Computed properties of CdSiPBi (I212121)

This crystal was built from CdSiPAs (I212121; itself a constructed crystal) by replacing As by Bi.

Method
Our DFT code relaxed the cell in r2SCAN, with our DFT code's soft PAW datasets, plane waves to 500 eV, Gaussian smearing of 0.02 eV. That geometry also served for the hybrid HSE06 (our DFT code). A copy was also relaxed with PBEsol (our DFT code) and the machine-learned potential MACE-MPA-0.

Computing times, on virtual CPUs of a shared AMD EPYC server
Method | k-points | One run
r2SCAN (our DFT code) | 6×6×6 | 84 s on 1 CPU
r2SCAN (GPAW) | 6×6×6 | not given
PBEsol (our DFT code) | 6×6×6 | 49 s on 1 CPU
mBJ (VASP) | 6×6×6 | not given
rMGGAC (VASP) | 6×6×6 | not given
B3PW91 (VASP) | 3×3×3 | not given
HSE06 (our DFT code) | 3×3×3 | 52 s on 1 CPU
MACE-MPA-0 | n/a | under 1 s on 1 CPU
One run is the wall time to compute the 8-atom cell from scratch, at fixed geometry with those k-points, plus any analysis of its bands, orbitals and charges, which differs between methods.

Spin-orbit coupling is left out of the properties listed below, though the crystal holds Bi. The formation energy's elemental references include orthorhombic P. A review of the runs doubts the band gap from B3PW91 (VASP), as the run may have ended in a false, metastable or unconverged electronic or spin state.

Properties
Property | r2SCAN | HSE06 | PBEsol | MACE-MPA-0
Band gap (eV) | 0.05 | 0.30 | 0.00 | n/a
Formation energy (eV/atom) | 0.043 | n/a | 0.098 | 0.073
Volume per atom (Å³) | 26.69 | n/a | 26.15 | 27.26
Bulk modulus (GPa) | n/a | n/a | 55 | 47
Shear modulus (GPa) | n/a | n/a | 22 | 11
Debye temperature from elasticity (K) | n/a | n/a | 214 | 152
Highest TO phonon at Γ (cm⁻¹) | n/a | n/a | 413 | 373

The r2SCAN gap is so narrow that the bands may be crossed or inverted. rMGGAC in the program VASP disagrees on the band gap, giving 0.54 eV.

Stability
At 0 K, PBEsol finds no imaginary vibration at the zone centre. In r2SCAN it is unstable against its elements.

Structure
{"space_group": "I212121 (No. 24)", "abc_angstrom": [5.876, 6.254, 11.62], "angles": [90, 90, 90], "sites": [["Si", "4c", 0, 0.25, 0.1108], ["P", "4b", 0.25, 0.444, 0], ["Bi", "4a", 0.2402, 0, 0.25], ["Cd", "4c", 0, 0.25, 0.5927]]}